Relaxed structures from a DFT study of Al on Si's site at the intrinsic stacking fault on (111) in Si (Fd-3m)

They can include metastable forms, forms that only their symmetry keeps from distorting, and reference structures, such as a clean host or a free molecule. Many lattices were held, and may come from another functional. Learned potentials proposed many of the starting structures, and made any amorphous part.

A periodic cell with the fault and a point defect at one site (1 Al and 191 Si atoms, charge -1), relaxed in r2SCAN:
192
Lattice="11.54 -6.6626 0 0 13.3252 0 0 0 25.1684" pbc="T T T"
Si 5.776 -3.334 2.338
Si 9.622 -3.31 2.345
Al 0 0.001 2.334
Si 3.862 -0.014 2.345
Si 7.693 0.001 2.336
Si 5.764 3.328 2.338
Si 9.596 3.326 2.345
Si 1.918 3.353 2.345
Si 7.678 6.648 2.345
Si 0 6.671 2.338
Si 3.846 6.663 2.336
Si 1.944 9.989 2.345
Si 7.702 -4.446 3.113
Si 1.97 -1.137 3.136
Si 5.786 -1.112 3.114
Si 9.611 -1.095 3.114
Si 3.839 2.217 3.113
Si 7.684 2.21 3.114
Si 0 2.275 3.136
Si 9.57 5.526 3.137
Si 1.929 5.568 3.114
Si 5.755 5.55 3.114
Si 0 8.894 3.113
Si 3.856 8.872 3.113
Si 7.697 -4.443 5.47
Si 1.943 -1.121 5.477
Si 5.771 -1.112 5.473
Si 9.619 -1.107 5.473
Si 0 2.245 5.477
Si 3.843 2.22 5.471
Si 7.69 2.223 5.473
Si 9.596 5.541 5.477
Si 1.921 5.555 5.473
Si 5.769 5.55 5.473
Si 0 8.888 5.47
Si 3.85 8.885 5.473
Si 9.622 -5.554 6.249
Si 1.918 1.108 6.249
Si 0 11.111 6.249
Si 3.854 -2.224 6.275
Si 7.695 -2.221 6.255
Si 5.768 1.11 6.256
Si 9.616 1.114 6.256
Si 3.845 4.442 6.256
Si 7.686 4.439 6.276
Si 0 4.45 6.276
Si 1.924 7.776 6.255
Si 5.772 7.773 6.255
Si 9.617 -5.552 8.604
Si 3.856 -2.226 8.623
Si 7.695 -2.221 8.61
Si 1.923 1.111 8.604
Si 5.768 1.11 8.611
Si 9.616 1.113 8.611
Si 3.844 4.442 8.611
Si 7.683 4.437 8.623
Si 0 4.454 8.623
Si 1.923 7.776 8.611
Si 5.771 7.772 8.61
Si 0 11.105 8.604
Si 5.777 -3.334 9.408
Si 9.618 -3.331 9.4
Si 0 0.001 9.396
Si 3.845 0 9.4
Si 7.693 0.001 9.4
Si 1.922 3.332 9.4
Si 5.763 3.328 9.408
Si 9.616 3.334 9.4
Si 0 6.671 9.408
Si 3.847 6.664 9.4
Si 7.695 6.663 9.4
Si 1.924 9.997 9.4
Si 5.773 -3.332 11.777
Si 9.616 -3.331 11.772
Si 0 0.001 11.769
Si 3.846 0.002 11.772
Si 7.693 0.001 11.772
Si 1.924 3.332 11.772
Si 5.767 3.33 11.777
Si 9.617 3.332 11.772
Si 0 6.668 11.777
Si 3.847 6.664 11.772
Si 7.694 6.664 11.771
Si 1.923 9.995 11.772
Si 9.617 -5.552 12.566
Si 3.847 -2.22 12.563
Si 7.695 -2.219 12.568
Si 1.922 1.111 12.566
Si 5.769 1.109 12.568
Si 9.615 1.113 12.568
Si 0 4.443 12.563
Si 3.845 4.443 12.568
Si 7.693 4.443 12.563
Si 1.925 7.775 12.568
Si 5.77 7.772 12.568
Si 0 11.106 12.566
Si 9.617 -5.551 14.937
Si 3.845 -2.219 14.933
Si 7.694 -2.219 14.938
Si 1.923 1.111 14.937
Si 5.77 1.111 14.939
Si 9.616 1.112 14.939
Si 0 4.441 14.934
Si 3.846 4.443 14.939
Si 7.695 4.444 14.933
Si 1.924 7.774 14.939
Si 5.77 7.774 14.938
Si 0 11.106 14.937
Si 5.768 -3.329 15.724
Si 9.617 -3.33 15.727
Si 0 0.001 15.729
Si 3.847 0.001 15.727
Si 7.694 0.001 15.73
Si 1.923 3.333 15.727
Si 5.773 3.334 15.724
Si 9.617 3.333 15.727
Si 0 6.661 15.724
Si 3.847 6.664 15.73
Si 7.694 6.663 15.727
Si 1.924 9.996 15.727
Si 5.766 -3.328 18.075
Si 9.616 -3.33 18.08
Si 0 0.001 18.083
Si 3.847 0.001 18.08
Si 7.693 0.001 18.083
Si 1.923 3.332 18.08
Si 5.774 3.335 18.076
Si 9.617 3.332 18.08
Si 0 6.659 18.076
Si 3.847 6.664 18.083
Si 7.693 6.664 18.08
Si 1.923 9.995 18.08
Si 7.688 -4.437 18.857
Si 1.924 -1.11 18.868
Si 5.769 -1.109 18.868
Si 9.617 -1.11 18.868
Si 0 2.223 18.868
Si 3.853 2.225 18.857
Si 7.694 2.223 18.868
Si 1.923 5.552 18.868
Si 5.771 5.554 18.868
Si 9.616 5.553 18.868
Si 0 8.878 18.857
Si 3.846 8.885 18.868
Si 7.686 -4.436 21.208
Si 1.922 -1.109 21.222
Si 5.769 -1.108 21.224
Si 9.616 -1.11 21.224
Si 0 2.221 21.222
Si 3.854 2.226 21.208
Si 7.694 2.223 21.224
Si 1.923 5.552 21.224
Si 5.771 5.554 21.224
Si 9.618 5.554 21.222
Si 0 8.876 21.208
Si 3.846 8.885 21.224
Si 9.603 -5.543 21.994
Si 3.846 -2.219 22.01
Si 7.692 -2.22 22.008
Si 1.937 1.12 21.994
Si 5.77 1.113 22.008
Si 9.618 1.111 22.008
Si 0 4.442 22.011
Si 3.848 4.442 22.008
Si 7.695 4.444 22.01
Si 1.922 7.774 22.008
Si 5.77 7.776 22.008
Si 0 11.089 21.994
Si 9.62 -5.553 24.34
Si 1.92 1.11 24.34
Si 0 11.109 24.34
Si 3.845 -2.219 24.367
Si 7.698 -2.223 24.365
Si 5.765 1.109 24.365
Si 9.617 1.117 24.365
Si 0 4.441 24.367
Si 3.842 4.44 24.366
Si 7.695 4.444 24.367
Si 1.923 7.779 24.365
Si 5.775 7.772 24.365
Si 5.771 -3.331 25.148
Si 0 0.001 25.086
Si 7.694 0.001 25.146
Si 5.769 3.332 25.149
Si 0 6.665 25.149
Si 3.847 6.664 25.146
Si 9.619 -3.337 25.153
Si 3.84 0.003 25.152
Si 1.921 3.325 25.153
Si 9.622 3.338 25.153
Si 7.7 6.665 25.153
Si 1.919 10 25.152

A periodic cell with the fault and a point defect at one site (1 Al and 191 Si atoms, charge -1), relaxed in r2SCAN:
192
Lattice="11.54 -6.6626 0 0 13.3252 0 0 0 25.1684" pbc="T T T"
Si 5.77 -3.33 2.331
Si 9.623 -3.335 2.327
Si 3.839 -0.002 2.328
Si 7.693 0.001 2.334
Si 1.917 3.327 2.328
Si 5.771 3.333 2.331
Si 9.618 3.34 2.327
Si 0 6.662 2.331
Si 3.847 6.664 2.334
Si 7.7 6.661 2.327
Si 1.921 10.003 2.327
Si 0 0 2.391
Si 7.696 -4.442 3.112
Si 1.919 -1.107 3.141
Si 5.765 -1.107 3.114
Si 9.617 -1.114 3.114
Si 0 2.216 3.14
Si 3.845 2.221 3.112
Si 7.698 2.225 3.114
Si 1.924 5.548 3.114
Si 5.775 5.555 3.115
Si 9.62 5.556 3.141
Si 0 8.886 3.112
Si 3.842 8.888 3.114
Si 7.694 -4.442 5.469
Si 1.937 -1.118 5.487
Si 5.77 -1.112 5.472
Si 9.618 -1.11 5.472
Si 0 2.238 5.486
Si 3.846 2.221 5.469
Si 7.693 2.222 5.472
Si 9.602 5.545 5.486
Si 1.923 5.553 5.472
Si 5.77 5.551 5.472
Si 0 8.886 5.469
Si 3.848 8.885 5.472
Si 9.618 -5.552 6.257
Si 3.854 -2.225 6.272
Si 7.694 -2.22 6.256
Si 1.922 1.111 6.257
Si 5.77 1.11 6.256
Si 9.617 1.112 6.256
Si 3.846 4.442 6.256
Si 7.686 4.438 6.272
Si 0 4.452 6.272
Si 1.923 7.775 6.256
Si 5.77 7.773 6.256
Si 0 11.106 6.257
Si 9.615 -5.551 8.61
Si 3.852 -2.224 8.621
Si 7.693 -2.221 8.611
Si 1.924 1.111 8.61
Si 5.77 1.111 8.61
Si 9.616 1.111 8.61
Si 0 4.448 8.621
Si 3.846 4.442 8.61
Si 7.688 4.439 8.621
Si 1.923 7.774 8.61
Si 5.77 7.773 8.611
Si 0 11.104 8.61
Si 5.774 -3.333 9.407
Si 9.616 -3.33 9.402
Si 0 0.001 9.399
Si 3.847 0.001 9.402
Si 7.693 0 9.401
Si 1.924 3.332 9.402
Si 5.766 3.329 9.407
Si 9.616 3.331 9.402
Si 0 6.668 9.407
Si 3.847 6.663 9.401
Si 7.693 6.663 9.402
Si 1.923 9.994 9.402
Si 5.772 -3.332 11.777
Si 9.616 -3.331 11.773
Si 0 0.001 11.771
Si 3.847 0.001 11.773
Si 7.693 0 11.773
Si 1.924 3.331 11.773
Si 5.768 3.331 11.777
Si 9.617 3.331 11.773
Si 0 6.665 11.776
Si 3.847 6.663 11.773
Si 7.693 6.664 11.773
Si 1.923 9.994 11.773
Si 9.617 -5.552 12.567
Si 3.846 -2.22 12.564
Si 7.694 -2.22 12.569
Si 1.923 1.11 12.567
Si 5.77 1.11 12.569
Si 9.616 1.111 12.568
Si 0 4.441 12.564
Si 3.846 4.443 12.568
Si 7.694 4.442 12.564
Si 1.924 7.774 12.568
Si 5.77 7.772 12.569
Si 0 11.105 12.567
Si 9.617 -5.552 14.939
Si 3.845 -2.219 14.934
Si 7.694 -2.22 14.94
Si 1.923 1.111 14.938
Si 5.77 1.111 14.94
Si 9.616 1.111 14.939
Si 0 4.44 14.933
Si 3.846 4.443 14.939
Si 7.695 4.444 14.934
Si 1.924 7.774 14.939
Si 5.77 7.773 14.94
Si 0 11.106 14.938
Si 5.767 -3.328 15.723
Si 9.618 -3.331 15.728
Si 0.001 0.001 15.732
Si 3.846 0 15.728
Si 7.694 0.001 15.731
Si 1.923 3.332 15.728
Si 5.774 3.334 15.723
Si 9.617 3.333 15.728
Si 0 6.659 15.723
Si 3.847 6.664 15.731
Si 7.694 6.663 15.728
Si 1.924 9.996 15.728
Si 5.763 -3.327 18.074
Si 9.617 -3.331 18.081
Si 0 0.001 18.087
Si 3.845 0.001 18.082
Si 7.693 0.001 18.085
Si 1.923 3.331 18.081
Si 5.776 3.336 18.074
Si 9.617 3.333 18.081
Si 0 6.656 18.073
Si 3.846 6.664 18.085
Si 7.694 6.664 18.082
Si 1.922 9.996 18.081
Si 7.685 -4.436 18.853
Si 1.923 -1.109 18.875
Si 5.768 -1.108 18.868
Si 9.617 -1.111 18.868
Si 0 2.222 18.874
Si 3.855 2.227 18.853
Si 7.695 2.223 18.868
Si 1.923 5.551 18.868
Si 5.772 5.554 18.868
Si 9.617 5.553 18.875
Si 0 8.875 18.853
Si 3.845 8.886 18.868
Si 7.685 -4.436 21.201
Si 1.917 -1.106 21.231
Si 5.768 -1.109 21.225
Si 9.617 -1.112 21.224
Si -0.001 2.216 21.23
Si 3.854 2.226 21.202
Si 7.695 2.222 21.224
Si 1.924 5.551 21.224
Si 5.772 5.554 21.224
Si 9.622 5.557 21.231
Si 0 8.876 21.202
Si 3.845 8.885 21.225
Si 9.595 -5.538 22.002
Si 3.842 -2.218 22.01
Si 7.691 -2.221 22.007
Si 1.944 1.124 22.002
Si 5.771 1.114 22.007
Si 9.619 1.109 22.007
Si 0 4.439 22.011
Si 3.85 4.441 22.007
Si 7.697 4.444 22.01
Si 1.921 7.772 22.007
Si 5.769 7.777 22.007
Si -0.001 11.081 22.003
Si 9.57 -5.525 24.341
Si 1.97 1.138 24.342
Si 0 11.052 24.343
Si 3.838 -2.215 24.368
Si 7.683 -2.207 24.366
Si 5.785 1.114 24.366
Si 9.611 1.096 24.366
Si 0 4.432 24.368
Si 7.702 4.448 24.368
Si 3.856 4.454 24.366
Si 1.929 7.759 24.366
Si 5.754 7.776 24.366
Si 5.764 -3.327 25.142
Si 9.595 -3.326 25.135
Al 0.001 0.001 25.144
Si 3.862 0.016 25.135
Si 7.693 0.002 25.144
Si 1.944 3.338 25.135
Si 5.777 3.336 25.141
Si 9.622 3.311 25.134
Si 0 6.656 25.141
Si 3.846 6.663 25.144
Si 7.678 6.68 25.135
Si 1.918 9.974 25.135
